Relaxed point defects in Rb2LiVSe4 (Fddd)

Each is one defect in a periodic cell, named by the atoms that it adds and removes. Nearby atoms may have rearranged, and its site needn't be the most stable one. Unless it was free, the lattice is the bulk crystal's, which may come from another functional.

One V vacancy (Li6Rb12Se24V5, charge -3), relaxed in r2SCAN+rVV10:
47
Lattice="-9.0558 6.6781 0 -9.0558 -6.6781 0 0 6.6781 11.8996" pbc="T T T"
Se -6.59 -0.242 1.232
Rb -3.605 -1.792 1.313
Rb -6.747 5.158 1.29
Rb -9.754 -1.411 1.477
Se -0.957 0.392 1.646
Se -3.58 3.109 1.62
Se -6.573 -3.714 1.661
Se -12.868 0.519 1.689
Se -9.195 2.918 2.164
Li -5.562 1.552 2.536
V -2.312 1.727 2.947
Li -17.351 1.68 2.972
V -14.278 1.727 2.999
Li -11.023 1.55 3.41
Se -7.399 2.916 3.783
Se -3.724 0.516 4.254
Se -0.961 2.961 4.287
Se -13.007 3.106 4.327
Se -6.578 7.069 4.299
Rb -6.837 -1.407 4.467
Rb -3.933 4.884 4.636
Se -10.001 -0.251 4.713
Rb -9.841 5.16 4.658
Rb -8.369 1.654 6.948
Rb -14.286 1.671 7.224
Rb -11.317 8.417 7.244
Se -11.518 -0.404 7.622
Se -5.17 3.64 7.575
Se -17.133 3.711 7.584
Se -11.144 3.74 7.618
Se -14.51 6.342 7.585
Se -8.476 6.365 7.669
V -3.775 4.95 8.921
V -15.844 5.036 8.894
Li -6.787 4.971 8.93
Li -0.763 4.974 8.91
Li -12.829 5.055 8.925
V -9.814 5.036 8.951
Se -14.515 3.739 10.228
Se -5.09 6.272 10.22
Se -17.183 6.364 10.177
Se -8.527 3.711 10.261
Se -11.145 6.341 10.262
Se -11.434 10.321 10.269
Rb -11.374 1.667 10.619
Rb -14.341 8.417 10.601
Rb -8.235 8.333 10.896

One V vacancy (Li6Rb12Se24V5, charge -1), relaxed in r2SCAN+rVV10:
47
Lattice="-9.0558 6.6781 0 -9.0558 -6.6781 0 0 6.6781 11.8996" pbc="T T T"
Rb -3.865 -1.525 1.208
Rb -6.638 5.143 1.267
Rb -9.893 -1.624 1.441
Se -7.171 0.4 1.54
Se -6.555 -3.602 1.627
Se -12.859 0.525 1.641
Se -3.557 2.93 1.596
Se -9.965 6.891 1.669
Se -8.413 2.294 2.243
Li -5.373 1.698 2.842
V -2.272 1.576 2.943
Li -17.314 1.668 2.873
V -14.214 1.812 2.935
Li -11.132 1.362 3.437
Se -7.154 3.102 4.087
Se -3.701 0.371 4.247
Se -12.863 3.138 4.208
Se -15.544 0.514 4.263
Se -0.956 2.836 4.27
Rb -6.866 -1.541 4.583
Rb -3.914 4.856 4.615
Se -9.976 -0.329 4.699
Rb -9.825 5.146 4.737
Rb -8.431 1.594 7.042
Rb -14.252 1.778 7.195
Rb -11.403 8.38 7.233
Se -11.582 -0.39 7.572
Se -17.17 3.719 7.575
Se -11.165 3.743 7.635
Se -5.19 3.681 7.567
Se -14.537 6.354 7.593
Se -8.52 6.377 7.644
V -15.866 5.036 8.893
Li -6.832 5 8.899
V -3.827 5 8.906
Li -0.794 5.016 8.858
Li -12.852 5.069 8.935
V -9.839 5.05 8.956
Se -14.53 3.74 10.22
Se -17.211 6.334 10.202
Se -5.162 6.371 10.169
Se -8.53 3.739 10.268
Se -11.163 6.365 10.265
Se -11.506 10.407 10.252
Rb -8.307 8.419 10.529
Rb -11.295 1.617 10.577
Rb -14.381 8.409 10.555

One V vacancy (Li6Rb12Se24V5, charge -4, atomic moments summing to 0.2 μB), relaxed in r2SCAN+rVV10:
47
Lattice="-9.0558 6.6781 0 -9.0558 -6.6781 0 0 6.6781 11.8996" pbc="T T T"
Rb -3.765 -1.675 1.311
Rb -9.733 -1.4 1.387
Rb -6.858 4.736 1.388
Se -6.745 0.26 1.474
Se -9.84 3.073 1.489
Se -6.643 -3.706 1.644
Se -0.89 0.365 1.639
Se -13.081 0.333 1.671
Se -3.507 3.006 1.671
Li -17.35 1.666 2.973
V -14.385 1.666 2.974
Li -11.201 1.664 2.979
Li -5.383 1.665 2.966
V -2.204 1.667 2.972
Se -3.509 0.33 4.273
Se -13.082 3.002 4.277
Se -0.89 2.968 4.305
Se -6.644 7.039 4.304
Se -9.848 0.248 4.467
Se -6.753 3.062 4.459
Rb -6.856 -1.396 4.556
Rb -9.733 4.738 4.561
Rb -3.771 5.002 4.635
Rb -8.306 1.664 7.134
Rb -14.339 1.672 7.238
Rb -11.321 8.342 7.237
Se -11.49 -0.36 7.606
Se -17.173 3.687 7.585
Se -11.17 3.669 7.616
Se -5.118 3.691 7.605
Se -14.488 6.346 7.616
Se -8.484 6.329 7.588
V -15.84 5.007 8.922
Li -12.829 5.007 8.922
V -9.817 5.006 8.923
Li -6.801 5.005 8.923
V -3.775 5.004 8.922
Li -0.748 5.005 8.921
Se -14.488 3.669 10.229
Se -11.17 6.345 10.23
Se -5.117 6.316 10.24
Se -11.487 10.369 10.238
Se -8.485 3.682 10.258
Se -17.174 6.326 10.258
Rb -11.322 1.67 10.607
Rb -14.339 8.34 10.608
Rb -8.303 8.348 10.71

One interstitial Se atom (Li6Rb12Se25V6, charge -1, atomic moments summing to 1 μB), loosely relaxed in r2SCAN+rVV10:
49
Lattice="-9.0558 6.6781 0 -9.0558 -6.6781 0 0 6.6781 11.8996" pbc="T T T"
Se -4.131 1.546 0.763
Rb -9.795 -1.651 1.276
Rb -6.927 5.044 1.326
Rb -3.679 -1.821 1.373
Se -0.873 0.267 1.617
Se -6.64 -3.743 1.667
Se -9.716 2.9 1.682
Se -7.143 0.238 1.819
Se -13.063 0.329 1.757
Se -3.637 3.54 1.852
V -2.395 1.62 2.796
Li -5.377 1.622 2.98
Li -17.461 1.674 2.993
V -14.403 1.66 3.039
Li -11.394 1.644 3.075
V -8.405 1.64 3.063
Se -1.059 3.06 4.147
Se -3.642 0.307 4.266
Se -7.022 2.994 4.298
Se -9.728 0.4 4.443
Se -13.08 2.974 4.361
Se -6.705 7.07 4.36
Rb -6.932 -1.757 4.649
Rb -9.845 5.058 4.618
Rb -3.909 5.003 4.809
Rb -11.227 8.346 7.083
Rb -8.168 1.696 7.247
Rb -14.252 1.631 7.314
Se -14.46 6.24 7.535
Se -11.46 -0.502 7.618
Se -17.119 3.594 7.617
Se -11.039 3.689 7.603
Se -8.4 6.322 7.599
Se -5.063 3.551 7.695
Li -0.682 4.904 8.92
V -15.789 4.967 8.872
Li -12.758 4.986 8.902
V -9.739 5.031 8.915
Li -6.721 4.984 8.892
V -3.706 4.875 8.969
Se -14.464 3.728 10.24
Se -17.111 6.301 10.169
Se -11.087 6.353 10.192
Se -8.4 3.767 10.261
Se -5.015 6.191 10.278
Se -11.408 10.266 10.26
Rb -10.922 1.5 10.397
Rb -14.266 8.241 10.658
Rb -8.185 8.305 10.68

One interstitial Rb atom (Li6Rb13Se24V6, charge +1), loosely relaxed in r2SCAN+rVV10:
49
Lattice="-9.0558 6.6781 0 -9.0558 -6.6781 0 0 6.6781 11.8996" pbc="T T T"
Rb -4.344 1.226 0.11
Rb -9.677 -1.703 1.347
Rb -12.59 4.644 1.328
Rb -6.727 5.005 1.333
Se -13.009 0.497 1.62
Se -1.132 0.637 1.571
Se -6.622 -3.606 1.738
Se -6.943 0.498 1.839
Se -9.623 3.064 1.769
Se -3.63 3.437 2.234
Li -17.38 1.686 2.95
V -14.362 1.696 3.001
Li -11.324 1.686 3.039
V -8.338 1.763 3.116
V -2.309 1.813 3.151
Li -5.319 1.873 3.375
Se -3.622 0.298 4.234
Se -6.638 6.994 4.228
Se -9.639 0.359 4.341
Se -13.034 2.909 4.405
Se -0.858 2.853 4.527
Se -7.126 3.108 4.482
Rb -6.729 -1.637 4.67
Rb -9.779 5.217 4.659
Rb -12.638 -1.291 4.859
Rb -8.312 1.55 7.262
Rb -14.428 1.559 7.271
Rb -11.413 8.084 7.254
Se -4.953 3.504 7.383
Se -11.019 3.763 7.546
Se -17.155 3.716 7.558
Se -8.461 6.485 7.639
Se -14.504 6.3 7.651
Se -11.59 -0.345 7.857
Li -6.786 4.826 8.405
V -3.773 4.722 8.914
Li -12.778 4.937 8.915
Li -0.764 4.903 8.932
V -15.838 4.964 8.903
V -9.734 5.072 8.91
Se -8.3 3.816 10.141
Se -11.441 10.078 10.13
Se -14.505 3.611 10.178
Rb -10.703 1.692 10.304
Se -5.344 5.558 10.291
Se -17.171 6.193 10.282
Se -11.112 6.212 10.311
Rb -14.473 8.387 10.616
Rb -8.407 8.378 10.67

One interstitial V atom (Li6Rb12Se24V7, charge +5), relaxed in r2SCAN+rVV10:
49
Lattice="-9.0558 6.6781 0 -9.0558 -6.6781 0 0 6.6781 11.8996" pbc="T T T"
Rb -3.672 -1.959 1.337
Rb -9.807 -1.671 1.302
Se -6.872 0.638 1.348
Se -3.69 2.695 1.346
Rb -6.887 5.296 1.344
Se -6.602 -3.674 1.64
Se -13.016 0.338 1.639
Se -9.645 3.166 1.746
Se -9.969 6.852 1.742
V -2.317 1.425 2.928
Li -11.298 1.598 2.937
Li -17.374 1.741 2.937
V -8.241 1.909 2.929
V -14.336 1.671 2.965
Li -5.28 1.667 3.095
Se -3.667 0.143 4.185
Se -9.368 0.423 4.172
Se -1.193 2.912 4.173
Se -6.891 3.189 4.19
Se -12.951 2.902 4.29
Se -6.662 7.118 4.292
Rb -6.804 -1.871 4.632
Rb -3.758 5.21 4.631
Rb -9.805 5.01 4.857
Rb -14.335 1.674 7.145
Rb -7.992 1.795 7.199
Rb -11.636 8.22 7.198
Se -11.402 -0.197 7.585
Se -5.22 4.185 7.613
Se -14.404 5.83 7.615
Se -8.221 10.21 7.587
Se -11.007 3.54 7.73
Se -8.619 6.485 7.73
V -15.937 4.796 8.855
Li -0.757 5.006 8.853
V -3.687 5.219 8.854
V -9.812 5.012 9.013
Li -12.762 4.578 9.133
Li -6.861 5.442 9.123
Se -17.088 6.266 10.078
Se -11.593 10.423 10.075
Se -8.304 3.889 10.315
Se -11.317 6.132 10.32
Se -4.76 6.603 10.522
Se -5.809 10.095 10.526
Rb -10.679 1.569 10.606
Rb -14.341 8.346 10.587
Rb -8.941 8.447 10.612
V -5.284 8.348 11.865

One interstitial V atom (Li6Rb12Se24V7, charge +4, atomic moments summing to 1.1 μB), relaxed in r2SCAN+rVV10:
49
Lattice="-9.0558 6.6781 0 -9.0558 -6.6781 0 0 6.6781 11.8996" pbc="T T T"
Rb -3.701 -1.927 1.327
Rb -9.808 -1.671 1.298
Rb -6.859 5.264 1.331
Se -6.863 0.6 1.412
Se -3.7 2.736 1.413
Se -13.006 0.35 1.649
Se -6.61 -3.69 1.65
Se -9.641 3.159 1.728
Se -9.974 6.858 1.724
V -2.312 1.44 2.927
Li -11.299 1.626 2.945
Li -17.372 1.711 2.946
V -8.249 1.895 2.927
V -14.335 1.67 2.976
Li -5.28 1.666 3.115
Se -3.652 0.156 4.201
Se -9.399 0.429 4.181
Se -1.163 2.906 4.182
Se -6.907 3.176 4.205
Se -12.961 2.916 4.301
Se -6.652 7.101 4.303
Rb -6.811 -1.847 4.632
Rb -3.751 5.183 4.632
Rb -9.805 5.01 4.84
Rb -14.335 1.674 7.182
Rb -8.036 1.782 7.215
Rb -11.592 8.234 7.212
Se -11.426 -0.222 7.587
Se -5.163 4.064 7.615
Se -14.46 5.952 7.618
Se -8.196 10.237 7.588
Se -11.036 3.572 7.715
Se -8.591 6.455 7.715
Li -0.756 5.007 8.832
V -15.924 4.822 8.877
V -3.699 5.193 8.876
V -9.812 5.013 8.998
Li -12.779 4.707 9.083
Li -6.845 5.316 9.073
Se -17.123 6.247 10.121
Se -11.558 10.443 10.118
Se -8.349 3.835 10.305
Se -11.273 6.188 10.309
Se -14.66 3.509 10.448
Se -4.963 6.506 10.447
Rb -10.794 1.551 10.582
Rb -14.341 8.347 10.583
Rb -8.827 8.469 10.587
V -5.281 8.346 11.866

Se in place of one Rb atom (Li6Rb11Se25V6, charge +1), loosely relaxed in r2SCAN+rVV10:
48
Lattice="-9.0558 6.6781 0 -9.0558 -6.6781 0 0 6.6781 11.8996" pbc="T T T"
Se -9.533 2.348 0.985
Rb -6.851 4.918 1.109
Rb -9.523 -1.968 1.331
Rb -3.657 -1.747 1.313
Se -13.061 0.249 1.593
Se -6.519 -3.731 1.735
Se -6.696 0.123 1.709
Se -0.887 0.307 1.685
Se -3.488 3.016 1.741
V -8.212 1.381 2.734
Li -11.262 1.491 2.765
Li -17.268 1.588 2.99
V -14.255 1.581 2.994
V -2.202 1.628 3.015
Li -5.213 1.726 3.003
Se -7.209 2.982 3.986
Se -9.548 0.137 4.073
Se -3.566 0.335 4.304
Se -12.796 2.808 4.259
Se -6.527 6.964 4.323
Se -0.835 2.842 4.375
Rb -6.582 -1.768 4.695
Rb -3.608 5.075 4.681
Rb -9.638 5.304 4.838
Rb -8.514 1.632 7.049
Rb -14.416 1.686 7.327
Rb -11.498 8.573 7.262
Se -14.634 6.664 7.511
Se -17.122 3.857 7.596
Se -11.116 3.893 7.643
Se -5.291 4.027 7.587
Se -11.493 -0.237 7.688
Se -8.668 6.713 8.116
Li -12.908 5.357 8.593
V -15.832 5.221 8.861
V -3.855 5.17 8.948
Li -0.775 4.996 9.005
V -9.816 5.002 9.09
Li -6.827 5.255 9.151
Se -8.446 3.585 10.147
Se -14.32 4.018 10.083
Se -8.146 -0.238 10.204
Se -11.658 10.408 10.186
Se -5.067 6.471 10.373
Se -11.245 6.202 10.591
Rb -14.443 8.468 10.602
Rb -11.337 1.707 10.67
Se -9.308 7.62 10.786

Se in place of one Rb atom (Li6Rb11Se25V6, charge -1), loosely relaxed in r2SCAN+rVV10:
48
Lattice="-9.0558 6.6781 0 -9.0558 -6.6781 0 0 6.6781 11.8996" pbc="T T T"
Rb -6.764 4.868 1.191
Rb -9.644 -1.616 1.28
Rb -3.753 -1.652 1.385
Se -6.561 -3.711 1.668
Se -12.985 0.336 1.724
Se -0.954 0.409 1.662
Se -6.897 0.465 1.683
Se -9.638 2.952 1.682
Se -3.57 3.056 1.759
V -14.331 1.638 3.012
Li -17.331 1.666 2.959
Li -11.293 1.659 3.039
V -8.271 1.703 2.998
V -2.225 1.729 3.019
Li -5.252 1.719 3.093
Se -9.578 0.345 4.302
Se -6.973 3.049 4.318
Se -0.854 3.032 4.289
Se -6.628 6.987 4.267
Se -3.52 0.431 4.38
Se -13.025 2.917 4.38
Rb -6.741 -1.64 4.627
Rb -9.862 4.963 4.628
Rb -3.711 5.058 4.752
Rb -8.347 1.758 7.211
Rb -11.079 8.441 7.332
Rb -14.492 1.572 7.351
Se -8.306 6.036 7.451
Se -14.602 6.538 7.516
Se -11.097 3.724 7.608
Se -17.161 3.821 7.577
Se -11.453 -0.294 7.719
Se -5.008 3.722 7.699
Li -12.917 5.057 8.435
V -15.84 5.145 8.859
V -9.693 5.024 8.982
Li -0.708 5.036 9.039
V -3.715 5.056 9.023
Li -6.711 4.997 9.059
Se -14.41 3.857 10.068
Se -8.431 3.577 10.199
Se -17.12 6.421 10.242
Se -5.056 6.34 10.344
Se -9.8 7.068 10.275
Se -11.461 10.439 10.352
Se -11.693 5.666 10.514
Rb -11.395 1.816 10.627
Rb -14.215 8.318 10.621

Se in place of one Li atom (Li5Rb12Se25V6, charge +1), loosely relaxed in r2SCAN+rVV10:
48
Lattice="-9.0558 6.6781 0 -9.0558 -6.6781 0 0 6.6781 11.8996" pbc="T T T"
Rb -3.811 -1.608 1.246
Rb -6.829 5.015 1.16
Rb -9.749 -1.69 1.279
Se -6.512 -3.869 1.472
Se -6.975 0.348 1.61
Se -9.639 2.996 1.61
Se -3.622 2.983 1.585
Se -12.933 0.214 1.651
Se -0.395 1.186 2.108
V -14.259 1.619 2.821
Li -11.276 1.628 2.928
Li -5.314 1.628 2.92
V -8.283 1.7 2.917
V -2.38 1.968 3.141
Se -3.547 0.377 4.241
Se -13.017 2.977 4.15
Se -6.94 3.021 4.193
Se -6.571 6.911 4.174
Se -9.572 0.428 4.285
Se -8.644 8.267 4.309
Rb -6.826 -1.733 4.539
Se -1.424 3.487 4.547
Rb -9.868 4.899 4.645
Rb -4.103 5.068 4.787
Rb -14.27 1.682 7.195
Rb -8.178 1.709 7.194
Rb -11.351 8.266 7.323
Se -11.513 -0.411 7.548
Se -17.157 3.605 7.523
Se -14.492 6.21 7.491
Se -11.112 3.623 7.588
Se -8.46 6.244 7.581
Se -5.102 3.633 7.688
Li -0.745 4.95 8.805
V -15.841 4.95 8.824
Li -12.808 4.949 8.871
V -9.788 4.944 8.898
V -3.761 5 8.925
Li -6.772 4.995 8.971
Se -17.171 6.291 10.109
Se -8.468 3.649 10.229
Se -14.525 3.665 10.169
Se -11.123 6.24 10.219
Se -5.072 6.368 10.198
Se -11.467 10.417 10.258
Rb -11.265 1.62 10.496
Rb -14.201 8.186 10.508
Rb -8.31 8.316 10.548

Se in place of one Li atom (Li5Rb12Se25V6, charge +3), loosely relaxed in r2SCAN+rVV10:
48
Lattice="-9.0558 6.6781 0 -9.0558 -6.6781 0 0 6.6781 11.8996" pbc="T T T"
Rb -9.87 -1.479 1.113
Rb -3.629 -1.722 1.23
Rb -6.829 4.826 1.244
Se -0.937 0.478 1.628
Se -3.651 3.068 1.627
Se -6.934 0.262 1.661
Se -13.027 0.356 1.684
Se -9.64 2.837 1.679
Se -6.58 -3.601 1.787
Li -5.349 1.661 2.901
V -2.376 1.805 2.932
V -8.292 1.537 2.99
Li -11.239 1.55 3.044
Se -17.358 1.716 2.98
V -14.211 1.668 3.026
Se -9.95 -3.505 4.157
Se -9.61 0.198 4.296
Se -3.556 0.5 4.286
Se -6.981 2.855 4.317
Se -6.659 7.038 4.281
Se -12.941 2.899 4.365
Rb -9.822 4.846 4.695
Rb -6.605 -1.477 4.813
Rb -3.925 4.924 4.812
Rb -8.4 1.604 7.303
Rb -11.247 8.396 7.321
Rb -14.385 1.641 7.421
Se -8.478 6.275 7.549
Se -11.56 -0.426 7.609
Se -11.196 3.704 7.577
Se -17.157 3.758 7.583
Se -5.134 3.618 7.67
Se -14.536 6.408 7.722
Li -12.854 5.022 8.917
V -9.84 5.006 8.878
Li -6.822 4.97 8.939
Li -0.773 4.996 8.948
V -3.796 4.938 8.961
V -15.862 5.035 8.966
Se -14.521 3.696 10.247
Se -8.557 3.687 10.233
Se -11.154 6.367 10.15
Se -5.113 6.229 10.309
Se -17.213 6.289 10.319
Se -11.492 10.315 10.252
Rb -11.411 1.706 10.438
Rb -8.279 8.317 10.55
Rb -14.4 8.358 10.582

Se in place of one Li atom (Li5Rb12Se25V6, charge -1), loosely relaxed in r2SCAN+rVV10:
48
Lattice="-9.0558 6.6781 0 -9.0558 -6.6781 0 0 6.6781 11.8996" pbc="T T T"
Rb -4.053 -1.624 1.262
Rb -7.024 5.281 1.29
Rb -9.778 -1.734 1.412
Se -6.582 -3.896 1.541
Se -9.614 2.885 1.521
Se -3.471 2.94 1.605
Se -10.238 6.679 1.592
Se -12.964 0.197 1.709
Se -6.958 0.263 1.724
V -2.224 1.53 2.937
V -14.282 1.628 2.925
Li -11.31 1.646 2.894
V -8.289 1.691 2.925
Li -5.252 1.707 2.911
Se -9.201 8.669 3.848
Se -12.967 3.057 4.15
Se -6.986 3.102 4.15
Se -6.529 7.133 4.343
Se -3.631 0.424 4.37
Se -9.599 0.534 4.352
Rb -6.932 -1.858 4.608
Rb -9.951 4.919 4.629
Rb -4.217 4.903 4.645
Se -10.392 -2.901 4.736
Rb -14.14 1.778 7.19
Rb -8.103 1.76 7.188
Rb -11.19 8.346 7.249
Se -11.494 -0.496 7.483
Se -14.46 6.181 7.516
Se -8.44 6.192 7.542
Se -5.069 3.549 7.718
Se -11.088 3.58 7.684
Se -8.042 10.233 7.697
V -15.803 4.982 8.915
Li -12.767 4.976 8.934
V -9.754 4.954 8.931
Li -6.738 4.975 8.917
V -3.741 4.979 8.901
Li -0.711 4.968 8.858
Se -8.102 -0.277 10.084
Se -5.062 6.399 10.112
Se -11.057 6.312 10.219
Se -8.415 3.709 10.282
Se -11.461 10.458 10.294
Se -14.487 3.814 10.361
Rb -11.203 1.561 10.621
Rb -14.148 8.178 10.617
Rb -8.123 8.215 10.606

Se in place of one Li atom (Li5Rb12Se25V6, charge +2, atomic moments summing to 0.9 μB), loosely relaxed in r2SCAN+rVV10:
48
Lattice="-9.0558 6.6781 0 -9.0558 -6.6781 0 0 6.6781 11.8996" pbc="T T T"
Rb -9.933 -1.479 1.104
Rb -3.673 -1.741 1.29
Rb -6.768 4.862 1.279
Se -0.929 0.603 1.457
Se -3.818 2.982 1.617
Se -12.965 0.332 1.691
Se -6.975 0.267 1.684
Se -9.62 2.917 1.694
Se -6.584 -3.752 1.835
Se -17.518 1.682 2.945
V -2.495 1.732 2.897
Li -11.249 1.618 3.02
V -8.304 1.575 3.006
Li -5.374 1.557 3.037
V -14.188 1.564 3.102
Se -9.962 -3.459 3.968
Se -9.636 0.247 4.304
Se -3.541 0.324 4.31
Se -12.924 2.891 4.384
Se -6.986 2.856 4.359
Se -6.453 6.886 4.354
Rb -9.767 4.916 4.673
Rb -6.654 -1.556 4.778
Rb -3.769 4.926 4.803
Rb -8.395 1.614 7.312
Rb -11.246 8.425 7.264
Rb -14.402 1.62 7.372
Se -11.163 3.742 7.561
Se -17.182 3.757 7.589
Se -8.47 6.312 7.57
Se -11.527 -0.387 7.659
Se -5.114 3.664 7.664
Se -14.554 6.409 7.689
V -15.859 5.031 8.944
Li -12.85 5.04 8.881
V -9.831 5.037 8.885
Li -6.811 4.997 8.947
V -3.784 4.967 8.982
Li -0.764 5.003 8.98
Se -11.168 6.404 10.126
Se -14.509 3.695 10.207
Se -8.548 3.721 10.245
Se -17.181 6.28 10.324
Se -5.106 6.253 10.327
Se -11.495 10.328 10.273
Rb -11.444 1.78 10.421
Rb -8.282 8.348 10.588
Rb -14.386 8.357 10.593

Se in place of one V atom (Li6Rb12Se25V5, charge +1), loosely relaxed in r2SCAN+rVV10:
48
Lattice="-9.0558 6.6781 0 -9.0558 -6.6781 0 0 6.6781 11.8996" pbc="T T T"
Rb -9.762 -2.33 1.113
Rb -3.761 -1.779 1.204
Rb -6.39 5.273 1.175
Se -7.087 0.079 1.606
Se -3.699 2.857 1.579
Se -6.634 -3.713 1.664
Se -1.012 0.225 1.678
Se -12.712 0.795 1.774
Se -9.199 0.722 2.207
Se -8.984 3.221 2.395
V -2.405 1.553 2.943
Li -5.529 1.734 2.9
Li -17.37 1.551 2.976
V -14.284 1.846 3.049
Li -11.361 1.926 3.634
Se -7.337 3.303 4.001
Se -3.841 0.361 4.226
Se -1.047 2.784 4.299
Se -6.477 7.074 4.277
Se -9.757 0.138 4.393
Se -13.166 3.287 4.437
Rb -3.744 4.977 4.501
Rb -6.929 -1.645 4.69
Rb -9.886 5.423 4.896
Rb -8.218 1.718 7.149
Rb -14.323 1.677 7.257
Rb -11.433 8.244 7.266
Se -11.453 -0.365 7.483
Se -5.094 3.744 7.458
Se -17.154 3.688 7.597
Se -11.091 3.74 7.598
Se -14.495 6.317 7.622
Se -8.474 6.434 7.742
V -3.734 4.998 8.799
V -15.826 4.989 8.912
Li -6.751 5.021 8.86
Li -0.72 5.023 8.852
Li -12.797 4.998 8.955
V -9.762 4.997 8.958
Se -8.379 3.587 10.096
Se -11.476 10.34 10.111
Se -14.496 3.655 10.201
Se -17.156 6.286 10.237
Se -5.034 6.284 10.161
Se -11.082 6.186 10.387
Rb -11.26 1.582 10.516
Rb -14.337 8.402 10.568
Rb -8.336 8.433 10.615

Rb in place of one Se atom (Li6Rb13Se23V6, charge +1), loosely relaxed in r2SCAN+rVV10:
48
Lattice="-9.0558 6.6781 0 -9.0558 -6.6781 0 0 6.6781 11.8996" pbc="T T T"
Rb -6.932 5.137 1.274
Rb -3.784 -1.653 1.354
Se -0.948 0.505 1.523
Rb -9.982 -1.515 1.577
Se -7.037 0.321 1.629
Se -9.683 2.953 1.608
Se -3.645 3.058 1.641
Se -6.519 -3.786 1.662
Se -12.972 0.211 1.921
V -8.322 1.69 2.93
Li -5.314 1.661 2.874
V -2.286 1.745 2.907
Li -17.364 1.689 2.984
V -14.304 1.633 3.083
Li -11.323 1.717 3.055
Se -3.591 0.41 4.21
Se -6.974 3.044 4.164
Se -9.615 0.438 4.33
Se -13.016 3.017 4.348
Se -0.96 3.03 4.25
Se -6.638 7.084 4.378
Rb -9.866 5.015 4.55
Rb -6.817 -1.678 4.602
Rb -3.988 4.824 4.771
Rb -8.138 1.585 7.05
Rb -11.377 8.51 7.164
Rb -14.344 1.852 7.266
Se -8.533 6.703 7.319
Se -14.365 6.236 7.522
Se -10.918 3.449 7.607
Se -17.22 3.893 7.633
Se -2.72 6.194 7.649
Se -5.281 3.424 7.849
Li -6.75 5.347 8.281
V -9.914 5.306 8.462
Li -12.72 4.874 8.87
V -15.811 5.148 8.887
V -3.947 4.874 9.033
Li -0.82 5.175 9.025
Se -8.028 -0.069 10.138
Se -14.548 3.832 10.27
Se -5.4 6.154 10.258
Se -11.531 10.415 10.339
Se -10.848 6.012 10.401
Rb -8.312 8.413 10.543
Rb -11.714 1.654 10.566
Rb -7.901 3.357 10.677
Rb -13.746 7.844 10.72

Rb in place of one Se atom (Li6Rb13Se23V6, charge +2, atomic moments summing to 0.9 μB), relaxed in r2SCAN+rVV10:
48
Lattice="-9.0558 6.6781 0 -9.0558 -6.6781 0 0 6.6781 11.8996" pbc="T T T"
Rb -7.064 5.218 1.308
Rb -4.019 -1.534 1.37
Rb -9.999 -1.587 1.64
Se -7.078 0.264 1.623
Se -15.697 2.683 1.629
Se -9.745 2.892 1.573
Se -3.612 2.918 1.611
Se -1.014 0.286 1.708
Se -13.018 0.136 1.963
Li -5.354 1.64 2.885
V -8.367 1.671 2.907
Li -11.371 1.681 3.038
V -2.308 1.66 2.989
Li -17.404 1.53 3.101
V -14.345 1.576 3.102
Se -7.026 3.076 4.104
Se -13.063 3.075 4.228
Se -9.65 0.461 4.35
Se -0.939 2.985 4.262
Se -3.667 0.462 4.369
Rb -6.92 -1.735 4.636
Rb -9.984 4.905 4.556
Se -6.582 7.054 4.561
Rb -3.957 4.678 4.671
Rb -8.047 1.616 7.007
Rb -11.203 8.642 7.218
Rb -14.245 2.096 7.251
Li -6.249 5.567 7.361
Se -11.663 -0.533 7.464
Se -8.523 6.447 7.528
Se -11.042 3.369 7.61
Se -14.32 6.159 7.592
Se -17.231 3.892 7.741
Se -5.166 3.393 7.833
V -10.116 5.209 8.504
V -3.878 4.972 8.923
Li -12.857 4.763 9.049
V -15.836 5.191 8.981
Li -0.782 5.26 9.054
Se -5.339 6.44 9.87
Se -8.021 0.097 10.119
Se -14.653 3.882 10.437
Se -11.56 10.644 10.428
Rb -7.503 3.875 10.549
Se -10.948 5.915 10.459
Rb -11.456 1.512 10.649
Rb -8.326 8.408 10.58
Rb -13.733 7.919 10.765

Li in place of one Se atom (Li7Rb12Se23V6, charge +1), relaxed in r2SCAN+rVV10:
48
Lattice="-9.0558 6.6781 0 -9.0558 -6.6781 0 0 6.6781 11.8996" pbc="T T T"
Li -8.197 -5.15 0.136
Rb -3.785 -1.616 1.291
Rb -6.794 4.943 1.26
Rb -9.864 -1.523 1.37
Se -6.651 -3.75 1.46
Se -7.007 0.383 1.642
Se -0.933 0.505 1.554
Se -9.663 2.999 1.626
Se -3.629 3.098 1.652
Se -13.001 0.288 1.752
V -14.38 1.656 2.908
Li -5.302 1.694 2.919
V -2.278 1.805 2.928
Li -11.346 1.736 2.999
V -8.321 1.718 2.955
Li -17.387 1.767 3.025
Se -10.022 -3.559 4.245
Se -3.544 0.459 4.238
Se -13.129 3.031 4.208
Se -6.965 3.031 4.232
Se -6.658 7.063 4.227
Se -9.645 0.448 4.307
Rb -6.851 -1.622 4.6
Rb -9.813 5.044 4.587
Rb -3.921 4.96 4.758
Rb -14.406 1.701 7.21
Rb -8.208 1.742 7.157
Rb -11.185 8.437 7.238
Se -11.096 3.536 7.501
Se -14.439 6.322 7.504
Se -8.301 6.333 7.509
Se -11.613 -0.37 7.624
Se -17.207 3.881 7.624
Se -5.124 3.573 7.764
V -9.91 5.153 8.582
Li -12.774 4.97 8.809
V -15.805 5.148 8.868
Li -6.821 4.917 9.004
V -3.81 4.986 8.987
Li -0.767 5.21 9.009
Se -8.024 -0.086 10.175
Se -14.532 3.805 10.181
Se -11.024 6.155 10.288
Se -5.19 6.279 10.276
Se -11.43 10.47 10.299
Rb -11.587 1.822 10.505
Rb -8.305 8.363 10.535
Rb -13.859 8.107 10.572
